Relaxed surfaces of Cd2CuGaTe4 (I-42m)

Miller indices refer to the conventional cell with roughly a = 6.3 Å, c = 12.5 Å. A slab's termination, or an adsorbate's site, needn't be the most stable one. Unless it was free, the lattice is the bulk crystal's, which may come from another functional.

A (102) slab with O added as an adsorbate (8 Cd, 4 Cu, 4 Ga, 1 O and 16 Te atoms), relaxed in r2SCAN+rVV10 with the first 16 atoms held:
33
Lattice="6.2193 0 0 0 17.7433 0 0 0 21.2893" pbc="T T F"
Te 1.41 15.468 5.653
Te 1.318 6.617 5.796
Te 1.67 2.44 5.934
Te 1.724 11.335 5.965
Cd 0.356 0.044 6.61
Cu 0.379 13.39 6.65
Ga 0.313 4.424 6.74
Cd 0.313 9.11 6.689
Cd 3.014 6.783 8.044
Cd 2.845 15.528 8.008
Cu 2.934 2.277 8.195
Te 4.505 4.394 8.338
Ga 2.946 11.333 8.258
Te 4.634 13.354 8.252
Te 4.456 0.183 8.394
Te 4.482 9.116 8.514
Te 1.451 2.21 10.319
Te 1.178 7.035 10.277
Te 1.349 11.186 10.402
Te 1.566 15.697 10.528
Ga 6.109 17.732 10.505
Cu 5.948 9.18 10.621
Cd 6.148 4.526 10.79
Cd 5.942 13.578 10.782
Ga 3.063 7.156 11.985
Cd 3.508 1.991 12.132
Cu 3.528 15.557 12.121
Cd 3.478 11.253 12.163
O 3.042 5.437 12.532
Te 4.953 17.548 12.822
Te 4.716 8.826 12.872
Te 4.586 4.372 13.133
Te 4.564 13.52 13.173

A (102) slab with O added as an adsorbate (8 Cd, 4 Cu, 4 Ga, 1 O and 16 Te atoms), relaxed in r2SCAN+rVV10 with the first 16 atoms held:
33
Lattice="6.2193 0 0 0 17.7433 0 0 0 21.2893" pbc="T T F"
Te 1.41 15.468 5.653
Te 1.318 6.617 5.796
Te 1.67 2.44 5.934
Te 1.724 11.335 5.965
Cd 0.356 0.044 6.61
Cu 0.379 13.39 6.65
Ga 0.313 4.424 6.74
Cd 0.313 9.11 6.689
Cd 3.014 6.783 8.044
Cd 2.845 15.528 8.008
Cu 2.934 2.277 8.195
Te 4.505 4.394 8.338
Ga 2.946 11.333 8.258
Te 4.634 13.354 8.252
Te 4.456 0.183 8.394
Te 4.482 9.116 8.514
Te 1.302 2.209 10.205
Te 1.347 11.2 10.376
Ga 6.043 0.009 10.506
Te 1.437 6.997 10.483
Te 1.539 15.748 10.545
Cu 6.067 9.092 10.575
Cd 6.162 4.58 10.832
Cd 5.94 13.595 10.781
Ga 3.529 7.228 11.982
Cu 3.502 15.725 12.144
Cd 3.179 1.872 12.163
Cd 3.43 11.434 12.16
O 2.942 3.916 12.719
Te 4.881 9.144 12.877
Te 4.923 17.719 12.862
Te 4.435 5.053 13.063
Te 4.545 13.678 13.167

A (102) slab with S added as an adsorbate (8 Cd, 4 Cu, 4 Ga, 1 S and 16 Te atoms), relaxed in r2SCAN+rVV10 with the first 16 atoms held:
33
Lattice="6.2193 0 0 0 17.7433 0 0 0 21.2893" pbc="T T F"
Te 1.41 15.468 5.653
Te 1.318 6.617 5.796
Te 1.67 2.44 5.934
Te 1.724 11.335 5.965
Cd 0.356 0.044 6.61
Cu 0.379 13.39 6.65
Ga 0.313 4.424 6.74
Cd 0.313 9.11 6.689
Cd 3.014 6.783 8.044
Cd 2.845 15.528 8.008
Cu 2.934 2.277 8.195
Te 4.505 4.394 8.338
Ga 2.946 11.333 8.258
Te 4.634 13.354 8.252
Te 4.456 0.183 8.394
Te 4.482 9.116 8.514
Te 1.329 2.237 10.284
Cu 0.003 9.077 10.374
Te 1.392 11.208 10.37
Te 1.435 6.884 10.484
Te 1.505 15.689 10.549
Ga 6.054 17.739 10.537
Cd 5.874 13.554 10.798
Cd 6.001 4.538 10.862
Cd 3.327 2.133 12.171
Cu 3.484 15.524 12.16
Ga 3.338 6.94 12.292
Cd 3.253 11.091 12.436
Te 5.49 8.407 12.702
Te 4.793 17.642 12.805
Te 4.301 4.626 13.104
Te 4.488 13.418 13.181
S 3.146 8.797 13.707

A (102) slab with S added as an adsorbate (8 Cd, 4 Cu, 4 Ga, 1 S and 16 Te atoms), relaxed in r2SCAN+rVV10 with the first 16 atoms held:
33
Lattice="6.2193 0 0 0 17.7433 0 0 0 21.2893" pbc="T T F"
Te 1.41 15.468 5.653
Te 1.318 6.617 5.796
Te 1.67 2.44 5.934
Te 1.724 11.335 5.965
Cd 0.356 0.044 6.61
Cu 0.379 13.39 6.65
Ga 0.313 4.424 6.74
Cd 0.313 9.11 6.689
Cd 3.014 6.783 8.044
Cd 2.845 15.528 8.008
Cu 2.934 2.277 8.195
Te 4.505 4.394 8.338
Ga 2.946 11.333 8.258
Te 4.634 13.354 8.252
Te 4.456 0.183 8.394
Te 4.482 9.116 8.514
Te 1.45 2.263 10.259
Te 1.341 11.17 10.398
Ga 6.109 0.06 10.471
Te 1.375 6.925 10.456
Te 1.486 15.723 10.491
Cu 6.052 9.062 10.596
Cd 6.076 4.528 10.774
Cd 5.914 13.552 10.789
Ga 3.377 6.911 12.091
Cd 3.447 11.365 12.206
Cd 3.175 2.192 12.409
Cu 3.108 15.804 12.44
Te 4.748 8.924 12.837
Te 5.6 0.552 13.007
Te 4.393 4.705 13.025
Te 4.441 13.748 13.114
S 3.285 17.682 13.612

A (102) slab with S added as an adsorbate (8 Cd, 4 Cu, 4 Ga, 1 S and 16 Te atoms), relaxed in r2SCAN+rVV10 with the first 16 atoms held:
33
Lattice="6.2193 0 0 0 17.7433 0 0 0 21.2893" pbc="T T F"
Te 1.41 15.468 5.653
Te 1.318 6.617 5.796
Te 1.67 2.44 5.934
Te 1.724 11.335 5.965
Cd 0.356 0.044 6.61
Cu 0.379 13.39 6.65
Ga 0.313 4.424 6.74
Cd 0.313 9.11 6.689
Cd 3.014 6.783 8.044
Cd 2.845 15.528 8.008
Cu 2.934 2.277 8.195
Te 4.505 4.394 8.338
Ga 2.946 11.333 8.258
Te 4.634 13.354 8.252
Te 4.456 0.183 8.394
Te 4.482 9.116 8.514
Te 1.365 2.249 10.284
Te 1.441 11.143 10.398
Ga 6.012 0.069 10.527
Te 1.41 6.948 10.46
Te 1.459 15.797 10.5
Cu 6.071 9.078 10.584
Cd 6.025 13.529 10.706
Cd 6.109 4.584 10.756
Cd 3.413 2.225 12.117
Ga 3.427 6.924 12.074
Cd 3.455 11.298 12.33
Cu 3.189 15.823 12.346
Te 4.803 17.714 12.829
Te 4.821 8.892 12.854
Te 4.415 4.714 13.01
S 5.478 12.886 13.048
Te 3.25 13.756 13.768

A (102) slab with S added as an adsorbate (8 Cd, 4 Cu, 4 Ga, 1 S and 16 Te atoms, net moment 0.6 μB), relaxed in r2SCAN+rVV10 with the first 16 atoms held:
33
Lattice="6.2193 0 0 0 17.7433 0 0 0 21.2893" pbc="T T F"
Te 1.41 15.468 5.653
Te 1.318 6.617 5.796
Te 1.67 2.44 5.934
Te 1.724 11.335 5.965
Cd 0.356 0.044 6.61
Cu 0.379 13.39 6.65
Ga 0.313 4.424 6.74
Cd 0.313 9.11 6.689
Cd 3.014 6.783 8.044
Cd 2.845 15.528 8.008
Cu 2.934 2.277 8.195
Te 4.505 4.394 8.338
Ga 2.946 11.333 8.258
Te 4.634 13.354 8.252
Te 4.456 0.183 8.394
Te 4.482 9.116 8.514
Te 1.333 2.275 10.303
Te 1.469 6.902 10.393
Cu 6.176 9.02 10.44
Te 1.425 11.166 10.392
Te 1.459 15.696 10.53
Ga 6.042 0.04 10.552
Cd 6.021 4.638 10.837
Cd 5.898 13.461 10.82
Cu 3.422 15.572 12.142
Cd 3.379 2.319 12.179
Ga 3.229 7.229 12.404
Cd 3.251 10.927 12.573
Te 5.374 8.864 12.838
Te 4.73 17.709 12.79
Te 4.321 4.844 13.056
Te 4.389 13.44 13.12
S 2.103 8.774 13.625

A (102) slab (8 Cd, 4 Cu, 4 Ga and 16 Te atoms), relaxed in r2SCAN+rVV10 with the first 16 atoms held:
32
Lattice="6.2193 0 0 0 17.7433 0 0 0 21.2893" pbc="T T F"
Te 1.41 15.468 5.653
Te 1.318 6.617 5.796
Te 1.67 2.44 5.934
Te 1.724 11.335 5.965
Cd 0.356 0.044 6.61
Cu 0.379 13.39 6.65
Ga 0.313 4.424 6.74
Cd 0.313 9.11 6.689
Cd 3.014 6.783 8.044
Cd 2.845 15.528 8.008
Cu 2.934 2.277 8.195
Te 4.505 4.394 8.338
Ga 2.946 11.333 8.258
Te 4.634 13.354 8.252
Te 4.456 0.183 8.394
Te 4.482 9.116 8.514
Te 1.36 2.263 10.269
Te 1.352 11.192 10.395
Ga 6.057 0.039 10.527
Te 1.392 6.974 10.451
Te 1.525 15.761 10.538
Cu 6.049 9.099 10.591
Cd 6.105 4.594 10.752
Cd 5.948 13.591 10.782
Cd 3.409 2.256 12.092
Ga 3.413 6.942 12.051
Cu 3.491 15.721 12.136
Cd 3.467 11.314 12.186
Te 4.839 0.043 12.818
Te 4.789 8.915 12.847
Te 4.402 4.748 13.003
Te 4.514 13.639 13.14
